Relaxed structures: Pm-3m ScAl3(111) on P63/mmc Nb4AlC3(0001)

4 cells of ScAl3(111) on 13 of Nb4AlC3(0001), with [01-1] along [7-5-20]; the film is strained by −2.0% and −2.0% in the plane and +1.0% along its normal. The learned potential PET-MAD placed the film on the substrate, for up to three pairs of terminations. DFT then relaxed up to 6 Å on each side of the interface, with the rest of the substrate held and the rest of the film rigid, and the same atoms of each slab alone.

The interface (73 Al, 39 C, 52 Nb and 20 Sc atoms), relaxed in r2SCAN+rVV10:
184
Lattice="-3.1353 10.8609 0 -7.8382 -8.1457 0 0 0 35.84" pbc="T T F"
Al -7.833 -4.529 6.988
Al -4.698 -4.529 6.988
Al -9.401 -1.813 6.988
Al -6.266 -1.813 6.988
Al -3.13 -1.813 6.988
Al -7.833 0.902 6.988
Al -4.698 0.902 6.988
Al -1.563 0.902 6.988
Al -9.401 3.617 6.988
Al -6.266 3.617 6.988
Al -3.13 3.617 6.988
Al -4.698 6.332 6.988
Al -3.13 9.047 6.988
Nb -6.273 -5.43 9.196
Nb -7.84 -2.714 9.196
Nb -4.705 -2.714 9.196
Nb -9.408 0.001 9.196
Nb -6.273 0.001 9.196
Nb -3.138 0.001 9.196
Nb -0.002 0.001 9.196
Nb -7.84 2.716 9.196
Nb -4.705 2.716 9.196
Nb -1.57 2.716 9.196
Nb -6.273 5.431 9.196
Nb -3.138 5.431 9.196
Nb -4.705 8.147 9.196
C -7.84 -6.336 10.371
C -6.272 -3.621 10.371
C -7.84 -0.905 10.371
C -4.705 -0.905 10.371
C -1.569 -0.905 10.371
C -9.408 1.81 10.371
C -6.272 1.81 10.371
C -3.137 1.81 10.371
C -7.84 4.525 10.371
C -4.705 4.525 10.371
C -1.57 4.525 10.371
C -6.272 7.24 10.371
C -3.137 7.24 10.371
Nb -7.84 -4.525 11.671
Nb -4.705 -4.525 11.671
Nb -9.408 -1.81 11.671
Nb -6.273 -1.81 11.671
Nb -3.138 -1.81 11.671
Nb -7.84 0.906 11.671
Nb -4.705 0.906 11.671
Nb -1.57 0.906 11.671
Nb -9.408 3.621 11.671
Nb -6.273 3.621 11.671
Nb -3.138 3.621 11.671
Nb -4.705 6.336 11.671
Nb -3.138 9.051 11.671
C -7.837 -8.144 13.002
C -6.279 -5.432 13.004
C -7.84 -2.716 12.994
C -4.709 -2.718 12.997
C -9.403 0.006 12.993
C -6.265 0.004 12.994
C -3.129 -0.002 13
C -7.836 2.721 13.001
C -4.697 2.714 12.997
C -1.566 2.712 13
C -6.279 5.431 12.998
C -3.137 5.428 12.989
C -4.708 8.144 12.993
Nb -6.278 -3.62 14.342
Nb -7.829 -0.892 14.323
Nb -4.688 -0.904 14.332
Nb -1.561 -0.91 14.343
Nb -9.393 1.812 14.345
Nb -6.273 1.828 14.339
Nb -4.712 4.533 14.328
Nb -1.568 4.521 14.347
Nb -6.268 7.246 14.344
Nb -3.127 7.259 14.334
Nb -7.834 -6.337 14.361
Nb -3.124 1.797 14.353
Nb -7.863 4.538 14.367
C -9.413 -1.81 15.613
C -6.284 -1.805 15.611
C -3.126 -1.824 15.647
C -7.822 0.932 15.64
C -4.675 0.914 15.639
C -6.268 3.645 15.63
C -3.145 3.618 15.606
C -4.703 6.339 15.6
C -3.114 9.012 15.631
C -7.869 -4.54 15.653
C -4.727 -4.525 15.66
C -1.568 0.879 15.659
C -9.406 3.633 15.687
Nb -7.855 -2.709 16.788
Nb -4.739 -2.688 16.79
Nb -9.343 -0.039 16.802
Nb -6.241 0.002 16.759
Nb -7.798 2.74 16.826
Nb -4.701 2.742 16.801
Nb -1.628 2.696 16.831
Nb -3.157 5.42 16.776
Nb -6.263 5.474 16.801
Nb -4.678 8.111 16.816
Nb -3.13 10.784 16.762
Nb -6.32 -5.385 16.88
Nb -3.141 -0.04 16.875
Al -4.801 -1.027 19.113
Al -7.577 -0.423 19.141
Al -4.394 6.376 19.141
Al -6.555 -3.076 19.171
Al -3.565 3.737 19.164
Al -6.383 4.233 19.228
Al -8.427 -4.99 19.32
Al -2.101 -1.529 19.278
Al -2.789 1.181 19.285
Al -2.567 8.523 19.279
Sc -3.895 -3.792 19.424
Sc -9.462 -2.383 19.399
Sc -5.599 1.605 19.421
Sc -7.895 -7.7 19.511
Al -5.8 -5.85 19.509
Al -8.368 2.259 19.46
Al -5.522 -4.179 21.736
Al -8.258 -3.504 21.73
Al -3.583 -2.139 21.71
Sc -6.326 -1.463 21.676
Al -9.08 -0.804 21.727
Al -1.625 -0.086 21.739
Al -4.365 0.57 21.722
Al -7.129 1.22 21.737
Sc -2.387 2.626 21.696
Al -5.141 3.281 21.701
Al -3.203 5.311 21.717
Al -5.906 5.977 21.735
Sc -3.998 8.022 21.687
Al -7.476 -6.206 21.78
Al -9.866 1.917 21.75
Sc -7.866 3.949 21.79
Sc -7.104 -4.632 24.108
Al -5.145 -2.596 24.108
Al -7.888 -1.917 24.108
Sc -3.185 -0.559 24.108
Al -5.929 0.119 24.108
Sc -8.672 0.798 24.108
Al -1.226 1.477 24.108
Al -3.969 2.156 24.108
Al -6.713 2.835 24.108
Al -9.456 3.513 24.108
Al -2.01 4.192 24.108
Sc -4.753 4.871 24.108
Al -7.496 5.55 24.108
Al -2.793 6.907 24.108
Al -5.537 7.586 24.108
Al -3.577 9.623 24.108
Sc -7.89 -7.799 26.439
Sc -3.971 -3.726 26.439
Sc -9.458 -2.369 26.439
Sc -5.539 1.704 26.439
Al -5.937 -5.758 26.505
Al -8.666 -5.081 26.503
Al -6.718 -3.059 26.503
Al -2.018 -1.685 26.505
Al -4.747 -1.008 26.503
Al -7.505 -0.328 26.505
Al -10.233 0.349 26.503
Al -2.799 1.014 26.503
Al -8.286 2.371 26.503
Al -3.586 3.745 26.505
Al -6.314 4.422 26.503
Al -4.367 6.444 26.503
Sc -6.326 -1.465 28.825
Sc -2.407 2.607 28.825
Sc -7.894 3.965 28.825
Sc -3.975 8.038 28.825
Al -7.497 -6.201 28.937
Al -5.552 -4.182 28.933
Al -8.273 -3.512 28.934
Al -3.578 -2.128 28.937
Al -9.065 -0.77 28.937
Al -1.633 -0.109 28.933
Al -4.354 0.561 28.934
Al -7.119 1.248 28.933
Al -9.841 1.918 28.934
Al -5.146 3.303 28.937
Al -3.2 5.321 28.933
Al -5.922 5.991 28.934

The strained slab of Pm-3m ScAl3(111) alone (60 Al and 20 Sc atoms), relaxed in r2SCAN+rVV10:
80
Lattice="-3.1353 10.8609 0 -7.8382 -8.1457 0 0 0 23.04" pbc="T T F"
Al -5.958 -5.813 6.634
Al -8.657 -5.145 6.634
Al -6.723 -3.118 6.619
Al -2.038 -1.74 6.634
Al -4.738 -1.072 6.634
Al -7.525 -0.383 6.634
Al -10.225 0.285 6.634
Al -2.804 0.955 6.619
Al -8.291 2.313 6.619
Al -3.606 3.69 6.634
Al -6.306 4.358 6.634
Al -4.372 6.386 6.619
Sc -7.896 -7.857 6.818
Sc -3.977 -3.784 6.818
Sc -9.464 -2.427 6.818
Sc -5.545 1.646 6.818
Al -7.499 -6.254 9.113
Al -5.562 -4.247 9.11
Al -8.277 -3.575 9.11
Al -3.58 -2.181 9.113
Al -9.067 -0.824 9.113
Al -1.643 -0.174 9.11
Al -4.358 0.498 9.11
Al -7.129 1.184 9.11
Al -9.845 1.856 9.11
Al -5.148 3.249 9.113
Al -3.21 5.257 9.11
Al -5.926 5.929 9.11
Sc -6.33 -1.528 9.169
Sc -2.411 2.545 9.169
Sc -7.898 3.902 9.169
Sc -3.979 7.975 9.169
Sc -7.11 -4.683 11.518
Al -5.151 -2.647 11.518
Al -7.894 -1.968 11.518
Sc -3.191 -0.61 11.518
Al -5.935 0.069 11.518
Sc -8.678 0.747 11.518
Al -1.232 1.426 11.518
Al -3.975 2.105 11.518
Al -6.719 2.784 11.518
Al -9.462 3.463 11.518
Al -2.016 4.141 11.518
Sc -4.759 4.82 11.518
Al -7.502 5.499 11.518
Al -2.799 6.857 11.518
Al -5.543 7.535 11.518
Al -3.583 9.572 11.518
Sc -7.896 -7.85 13.848
Sc -3.977 -3.777 13.848
Sc -9.464 -2.419 13.848
Sc -5.545 1.653 13.848
Al -5.943 -5.809 13.914
Al -8.672 -5.132 13.912
Al -6.724 -3.11 13.912
Al -2.024 -1.736 13.914
Al -4.753 -1.059 13.912
Al -7.511 -0.378 13.914
Al -10.24 0.299 13.912
Al -2.805 0.963 13.912
Al -8.292 2.321 13.912
Al -3.592 3.694 13.914
Al -6.32 4.371 13.912
Al -4.373 6.393 13.912
Sc -6.332 -1.516 16.234
Sc -2.413 2.557 16.234
Sc -7.9 3.914 16.234
Sc -3.981 7.987 16.234
Al -7.503 -6.251 16.346
Al -5.558 -4.233 16.343
Al -8.279 -3.563 16.344
Al -3.584 -2.178 16.346
Al -9.071 -0.821 16.346
Al -1.639 -0.16 16.343
Al -4.36 0.51 16.344
Al -7.125 1.198 16.343
Al -9.847 1.867 16.344
Al -5.152 3.252 16.346
Al -3.206 5.27 16.343
Al -5.928 5.94 16.344

The interface (73 Al, 39 C, 52 Nb and 20 Sc atoms), relaxed in r2SCAN+rVV10:
184
Lattice="-3.1353 10.8609 0 -7.8382 -8.1457 0 0 0 35.84" pbc="T T F"
Nb -6.269 -5.432 7.041
Nb -7.836 -2.716 7.041
Nb -4.701 -2.716 7.041
Nb -9.404 -0.001 7.041
Nb -6.269 -0.001 7.041
Nb -3.133 -0.001 7.041
Nb -10.972 2.714 7.041
Nb -7.836 2.714 7.041
Nb -4.701 2.714 7.041
Nb -1.566 2.714 7.041
Nb -6.269 5.429 7.041
Nb -3.133 5.429 7.041
Nb -4.701 8.145 7.041
C -7.837 -4.527 8.15
C -4.702 -4.527 8.15
C -9.405 -1.812 8.15
C -6.27 -1.812 8.15
C -3.134 -1.812 8.15
C -7.837 0.903 8.15
C -4.702 0.903 8.15
C -1.567 0.903 8.15
C -9.405 3.619 8.15
C -6.27 3.619 8.15
C -3.134 3.619 8.15
C -4.702 6.334 8.15
C -3.135 9.049 8.15
Nb -7.837 -6.335 9.524
Nb -6.269 -3.62 9.524
Nb -7.837 -0.904 9.524
Nb -4.701 -0.904 9.524
Nb -1.566 -0.904 9.524
Nb -9.404 1.811 9.524
Nb -6.269 1.811 9.524
Nb -3.134 1.811 9.524
Nb -7.837 4.526 9.524
Nb -4.701 4.526 9.524
Nb -1.566 4.526 9.524
Nb -6.269 7.241 9.524
Nb -3.134 7.241 9.524
C -6.27 -5.433 10.82
C -7.837 -2.718 10.82
C -4.702 -2.718 10.82
C -9.405 -0.002 10.82
C -6.27 -0.002 10.82
C -3.134 -0.002 10.82
C -7.837 2.713 10.82
C -4.702 2.713 10.82
C -1.567 2.713 10.82
C -6.27 5.428 10.82
C -3.134 5.428 10.82
C -4.702 8.143 10.82
C -3.134 10.858 10.82
Nb -6.267 3.617 12.149
Nb -7.836 -4.533 12.165
Nb -4.694 -4.521 12.152
Nb -9.408 -1.814 12.165
Nb -6.264 -1.811 12.166
Nb -3.138 -1.809 12.166
Nb -7.846 0.903 12.152
Nb -4.696 0.902 12.157
Nb -1.56 0.904 12.167
Nb -9.407 3.612 12.156
Nb -3.13 3.607 12.153
Nb -4.703 6.337 12.156
Nb -3.135 9.042 12.165
C -6.257 -3.604 13.445
C -7.856 -0.908 13.444
C -6.291 1.812 13.431
C -7.818 4.54 13.429
C -4.694 4.5 13.428
C -1.554 4.506 13.444
C -7.819 -6.328 13.47
C -4.716 -0.897 13.471
C -1.563 -0.907 13.476
C -9.407 1.788 13.465
C -3.113 1.816 13.468
C -3.133 7.22 13.469
C -6.282 7.252 13.465
Nb -6.219 -5.406 14.62
Nb -6.31 0.022 14.625
Nb -7.849 2.746 14.631
Nb -4.72 2.683 14.63
Nb -6.227 5.428 14.632
Nb -3.134 5.379 14.62
Nb -7.82 -8.126 14.654
Nb -7.834 -2.719 14.651
Nb -4.69 -2.7 14.688
Nb -9.42 -0.006 14.685
Nb -3.154 -0.002 14.654
Nb -1.548 2.704 14.686
Nb -4.685 8.124 14.655
Al -6.265 3.623 16.84
Al -4.261 -4.391 16.902
Al -7.045 -4.159 16.936
Al -3.061 -1.68 16.922
Al -7 -1.314 16.938
Al -4.967 0.826 16.879
Al -1.483 0.773 16.922
Al -8.196 1.21 16.901
Al -3.232 3.158 16.905
Al -9.312 3.893 16.874
Al -1.64 5.442 16.934
Al -4.514 6.119 16.875
Al -3.284 9.033 16.924
Al -5.054 2.51 19.176
Al -7.845 3.107 19.175
Al -5.926 5.222 19.18
Al -7.51 -7.028 19.288
Al -8.293 -4.3 19.336
Al -3.571 -2.963 19.294
Al -6.25 -2.325 19.332
Al -8.976 -1.543 19.327
Al -4.277 -0.289 19.302
Al -9.766 1.088 19.3
Al -2.35 1.851 19.296
Al -3.898 7.288 19.292
Sc -5.569 -5.053 19.363
Sc -1.57 -0.914 19.438
Sc -6.957 0.413 19.362
Sc -3.156 4.615 19.367
Al -7.074 -5.435 21.711
Al -5.104 -3.421 21.713
Sc -7.841 -2.718 21.725
Al -3.137 -1.368 21.735
Al -5.867 -0.692 21.71
Al -8.599 0.01 21.713
Al -1.187 0.683 21.733
Sc -3.925 1.359 21.676
Al -6.658 2.036 21.695
Sc -9.407 2.716 21.674
Al -1.979 3.412 21.714
Al -4.708 4.082 21.7
Al -7.455 4.749 21.701
Al -2.742 6.124 21.71
Sc -5.489 6.783 21.678
Al -3.522 8.829 21.736
Al -6.666 -3.843 24.087
Sc -4.706 -1.806 24.087
Al -7.449 -1.128 24.087
Al -2.747 0.23 24.087
Al -5.49 0.909 24.087
Al -8.233 1.588 24.087
Sc -0.787 2.266 24.087
Al -3.53 2.945 24.087
Sc -6.274 3.624 24.087
Al -9.017 4.303 24.087
Al -1.571 4.982 24.087
Al -4.314 5.661 24.087
Al -7.058 6.339 24.087
Sc -2.355 7.697 24.087
Al -5.098 8.376 24.087
Al -3.139 10.412 24.087
Sc -5.492 -4.973 26.418
Sc -1.573 -0.9 26.418
Sc -7.059 0.457 26.418
Sc -3.14 4.53 26.418
Al -7.458 -7.005 26.484
Al -8.239 -4.306 26.482
Al -3.539 -2.932 26.484
Al -6.268 -2.255 26.482
Al -9.026 -1.575 26.484
Al -4.32 -0.233 26.482
Al -9.807 1.124 26.482
Al -2.349 1.818 26.482
Al -5.106 2.498 26.484
Al -7.835 3.175 26.482
Al -5.888 5.197 26.482
Al -3.916 7.248 26.482
Sc -7.847 -2.712 28.803
Sc -3.928 1.361 28.803
Sc -9.415 2.718 28.803
Sc -5.495 6.791 28.803
Al -7.073 -5.429 28.913
Al -5.099 -3.375 28.916
Al -3.154 -1.356 28.913
Al -5.875 -0.686 28.913
Al -8.64 0.001 28.913
Al -1.18 0.698 28.916
Al -6.667 2.056 28.916
Al -1.956 3.386 28.913
Al -4.721 4.074 28.913
Al -7.443 4.744 28.913
Al -2.748 6.129 28.916
Al -3.524 8.817 28.913
